Relaxed structures: Os(0001) on TiO2(101) (rutile structure)

The metal film is strained to fit the substrate, and the learned potential PET-MAD placed it. DFT then relaxed the substrate's upper half and the film's two nearest planes, with the rest of the film rigid.

The interface (64 O, 60 Os and 32 Ti atoms), relaxed in r2SCAN+rVV10:
156
Lattice="-5.4516 4.5833 0 -10.9033 -9.1667 0 0 0 28.2948" pbc="T T F"
O -9.826 -5.907 5.5
O -12.551 -5.552 5.5
O -7.1 -5.551 5.5
O -9.826 -1.323 5.5
O -4.374 -1.323 5.5
O -7.1 -0.968 5.5
O -1.648 -0.968 5.5
O -4.374 3.26 5.5
Ti -11.277 -6.633 6.308
Ti -14.002 -4.825 6.308
Ti -8.551 -4.825 6.308
Ti -11.277 -2.05 6.308
Ti -5.825 -2.05 6.308
Ti -8.551 -0.242 6.308
Ti -3.099 -0.242 6.308
Ti -5.825 2.534 6.308
O -10.203 -8.261 6.947
O -10.203 -3.677 6.947
O -4.751 -3.677 6.947
O -12.928 -3.198 6.947
O -7.477 -3.198 6.947
O -4.751 0.906 6.947
O -7.477 1.386 6.947
O -2.025 1.386 6.947
O -11.411 -5.957 7.987
O -14.137 -5.501 7.987
O -8.685 -5.501 7.987
O -11.411 -1.374 7.987
O -5.959 -1.374 7.987
O -8.685 -0.917 7.987
O -3.234 -0.917 7.987
O -5.959 3.21 7.987
Ti -13.013 -7.032 8.649
Ti -15.739 -4.426 8.648
Ti -10.287 -4.426 8.648
Ti -13.013 -2.449 8.649
Ti -7.561 -2.449 8.649
Ti -10.287 0.157 8.648
Ti -4.836 0.157 8.648
Ti -7.561 2.135 8.649
O -11.8 -8.27 9.462
O -11.8 -3.686 9.462
O -6.348 -3.686 9.462
O -14.526 -3.189 9.462
O -9.074 -3.189 9.462
O -6.348 0.897 9.462
O -9.074 1.395 9.462
O -3.622 1.395 9.462
O -12.97 -5.99 10.392
O -7.565 -1.405 10.438
O -2.081 -1.411 10.4
O -4.816 -0.897 10.396
O -4.812 3.706 10.396
O -7.561 -5.99 10.457
O -10.259 -5.464 10.463
O -10.29 -0.865 10.45
Ti -6.396 -0.174 11.145
Ti -3.573 2.446 11.136
Ti -9.161 -6.789 11.231
Ti -6.382 -4.716 11.206
Ti -3.564 -2.166 11.156
Ti -0.818 0.005 11.242
Ti -11.804 -4.573 11.305
Ti -9.173 -2.295 11.312
O -10.653 -7.797 11.946
O -13.405 -3.737 11.923
O -5.184 -3.201 11.926
O -10.726 -3.128 11.928
O -2.46 0.916 11.884
O -5.192 1.368 11.891
O -7.981 -3.614 12.023
O -7.897 0.919 11.968
O -14.597 -6.013 12.862
O -3.709 -1.319 12.867
O -6.372 -0.884 12.924
O -6.479 3.64 12.904
O -9.151 -6.009 12.999
O -11.859 -5.51 12.974
O -6.479 -5.396 12.966
O -9.189 -1.345 13.025
Ti -5.315 2.24 13.438
Ti -5.26 -2.373 13.522
Ti -2.662 0.124 13.523
Ti -8.013 0.007 13.57
Ti -8.143 -4.577 13.702
Ti -13.53 -4.548 13.682
Ti -10.8 -6.892 13.856
Ti -10.924 -2.192 13.926
O -15.189 -4.011 14.313
O -9.836 -3.674 14.33
O -12.633 -2.978 14.296
O -12.253 -7.972 14.36
O -6.676 -3.106 14.409
O -9.242 1.129 14.354
O -3.97 1.159 14.385
O -6.542 1.237 14.564
Os -12.658 -5.599 16.341
Os -15.172 -4.585 16.283
Os -12.993 -2.865 16.327
Os -6.174 -0.048 16.326
Os -6.622 2.538 16.295
Os -10.127 -6.466 16.375
Os -7.963 -4.725 16.413
Os -10.424 -3.795 16.351
Os -5.927 -2.937 16.366
Os -8.389 -1.965 16.382
Os -10.895 -1.029 16.363
Os -3.599 -1 16.384
Os -8.824 0.827 16.36
Os -1.426 0.832 16.353
Os -3.978 1.677 16.351
Os -11.724 -6.858 18.442
Os -14.271 -5.933 18.398
Os -12.09 -4.128 18.418
Os -14.634 -3.199 18.429
Os -9.921 -2.267 18.434
Os -5.212 -1.357 18.414
Os -7.743 -0.44 18.407
Os -3.016 0.48 18.428
Os -5.567 1.407 18.421
Os -8.11 2.323 18.426
Os -5.911 4.127 18.38
Os -9.543 -5.038 18.476
Os -7.385 -3.193 18.469
Os -12.453 -1.368 18.459
Os -10.297 0.472 18.452
Os -10.165 -6.539 20.553
Os -12.709 -5.623 20.553
Os -15.253 -4.706 20.553
Os -7.984 -4.706 20.553
Os -10.528 -3.789 20.553
Os -13.072 -2.873 20.553
Os -5.803 -2.873 20.553
Os -8.348 -1.956 20.553
Os -10.892 -1.039 20.553
Os -3.623 -1.039 20.553
Os -6.167 -0.123 20.553
Os -8.711 0.794 20.553
Os -1.442 0.794 20.553
Os -3.986 1.711 20.553
Os -6.53 2.627 20.553
Os -11.74 -6.845 22.709
Os -14.284 -5.928 22.709
Os -9.559 -5.012 22.709
Os -12.103 -4.095 22.709
Os -14.647 -3.178 22.709
Os -7.378 -3.178 22.709
Os -9.923 -2.262 22.709
Os -12.467 -1.345 22.709
Os -5.198 -1.345 22.709
Os -7.742 -0.428 22.709
Os -10.286 0.488 22.709
Os -3.017 0.488 22.709
Os -5.561 1.405 22.709
Os -8.105 2.322 22.709
Os -5.925 4.155 22.709

The substrate's slab alone (64 O and 32 Ti atoms), relaxed in r2SCAN+rVV10:
96
Lattice="-5.4516 4.5833 0 -10.9033 -9.1667 0 0 0 28.2948" pbc="T T F"
O -9.826 -5.907 5.5
O -12.551 -5.552 5.5
O -7.1 -5.551 5.5
O -9.826 -1.323 5.5
O -4.374 -1.323 5.5
O -7.1 -0.968 5.5
O -1.648 -0.968 5.5
O -4.374 3.26 5.5
Ti -11.277 -6.633 6.308
Ti -14.002 -4.825 6.308
Ti -8.551 -4.825 6.308
Ti -11.277 -2.05 6.308
Ti -5.825 -2.05 6.308
Ti -8.551 -0.242 6.308
Ti -3.099 -0.242 6.308
Ti -5.825 2.534 6.308
O -10.203 -8.261 6.947
O -10.203 -3.677 6.947
O -4.751 -3.677 6.947
O -12.928 -3.198 6.947
O -7.477 -3.198 6.947
O -4.751 0.906 6.947
O -7.477 1.386 6.947
O -2.025 1.386 6.947
O -11.411 -5.957 7.987
O -14.137 -5.501 7.987
O -8.685 -5.501 7.987
O -11.411 -1.374 7.987
O -5.959 -1.374 7.987
O -8.685 -0.917 7.987
O -3.234 -0.917 7.987
O -5.959 3.21 7.987
Ti -13.013 -7.032 8.649
Ti -15.739 -4.426 8.648
Ti -10.287 -4.426 8.648
Ti -13.013 -2.449 8.649
Ti -7.561 -2.449 8.649
Ti -10.287 0.157 8.648
Ti -4.836 0.157 8.648
Ti -7.561 2.135 8.649
O -11.8 -8.27 9.462
O -11.8 -3.686 9.462
O -6.348 -3.686 9.462
O -14.526 -3.189 9.462
O -9.074 -3.189 9.462
O -6.348 0.897 9.462
O -9.074 1.395 9.462
O -3.622 1.395 9.462
O -12.991 -5.986 10.417
O -7.539 -5.986 10.417
O -10.265 -5.472 10.417
O -7.539 -1.403 10.417
O -2.087 -1.403 10.417
O -10.265 -0.889 10.417
O -4.813 -0.889 10.417
O -4.813 3.695 10.417
Ti -9.06 -6.717 11.237
Ti -11.786 -4.74 11.237
Ti -6.335 -4.74 11.237
Ti -9.06 -2.134 11.237
Ti -3.609 -2.134 11.237
Ti -6.335 -0.157 11.237
Ti -0.883 -0.157 11.237
Ti -3.609 2.449 11.237
O -10.66 -7.791 11.9
O -13.385 -3.667 11.9
O -7.934 -3.667 11.9
O -10.66 -3.208 11.9
O -5.208 -3.208 11.9
O -7.934 0.917 11.9
O -2.482 0.917 11.9
O -5.208 1.375 11.9
O -14.595 -5.969 12.939
O -9.143 -5.969 12.939
O -11.869 -5.489 12.939
O -9.143 -1.385 12.939
O -3.691 -1.385 12.939
O -11.869 -0.906 12.939
O -6.417 -0.906 12.939
O -6.417 3.677 12.939
Ti -10.793 -7.117 13.58
Ti -13.519 -4.341 13.58
Ti -8.067 -4.341 13.58
Ti -10.793 -2.533 13.58
Ti -5.341 -2.533 13.58
Ti -8.067 0.242 13.58
Ti -2.616 0.242 13.58
Ti -5.341 2.05 13.58
O -12.245 -7.843 14.387
O -14.971 -3.615 14.387
O -9.519 -3.615 14.387
O -12.245 -3.26 14.387
O -6.793 -3.26 14.387
O -9.519 0.968 14.387
O -4.068 0.968 14.387
O -6.793 1.324 14.387

The strained film alone (60 Os atoms), relaxed in r2SCAN+rVV10:
60
Lattice="-5.4516 4.5833 0 -10.9033 -9.1667 0 0 0 28.2948" pbc="T T F"
Os -12.429 -7.689 16.809
Os -10.248 -5.856 16.809
Os -12.792 -4.939 16.809
Os -15.337 -4.022 16.809
Os -8.068 -4.022 16.809
Os -10.612 -3.106 16.809
Os -13.156 -2.189 16.809
Os -5.887 -2.189 16.809
Os -8.431 -1.272 16.809
Os -10.975 -0.356 16.809
Os -3.706 -0.356 16.809
Os -6.25 0.561 16.809
Os -8.795 1.478 16.809
Os -4.07 2.394 16.809
Os -6.614 3.311 16.809
Os -9.273 -7.094 18.873
Os -11.817 -6.178 18.873
Os -14.361 -5.261 18.873
Os -7.092 -5.261 18.873
Os -9.636 -4.344 18.873
Os -12.181 -3.428 18.873
Os -4.912 -3.428 18.873
Os -7.456 -2.511 18.873
Os -10 -1.594 18.873
Os -2.731 -1.594 18.873
Os -5.275 -0.678 18.873
Os -7.819 0.239 18.873
Os -0.55 0.239 18.873
Os -3.094 1.156 18.873
Os -5.639 2.072 18.873
Os -12.43 -7.684 20.996
Os -10.25 -5.85 20.996
Os -12.794 -4.934 20.996
Os -15.338 -4.017 20.996
Os -8.069 -4.017 20.996
Os -10.613 -3.1 20.996
Os -13.157 -2.184 20.996
Os -5.888 -2.184 20.996
Os -8.433 -1.267 20.996
Os -10.977 -0.35 20.996
Os -3.708 -0.35 20.996
Os -6.252 0.566 20.996
Os -8.796 1.483 20.996
Os -4.071 2.4 20.996
Os -6.615 3.316 20.996
Os -9.281 -7.073 23.152
Os -11.825 -6.156 23.152
Os -14.369 -5.239 23.152
Os -7.1 -5.239 23.152
Os -9.644 -4.323 23.152
Os -12.188 -3.406 23.152
Os -4.919 -3.406 23.152
Os -7.463 -2.489 23.152
Os -10.007 -1.573 23.152
Os -2.739 -1.573 23.152
Os -5.283 -0.656 23.152
Os -7.827 0.261 23.152
Os -0.558 0.261 23.152
Os -3.102 1.177 23.152
Os -5.646 2.094 23.152
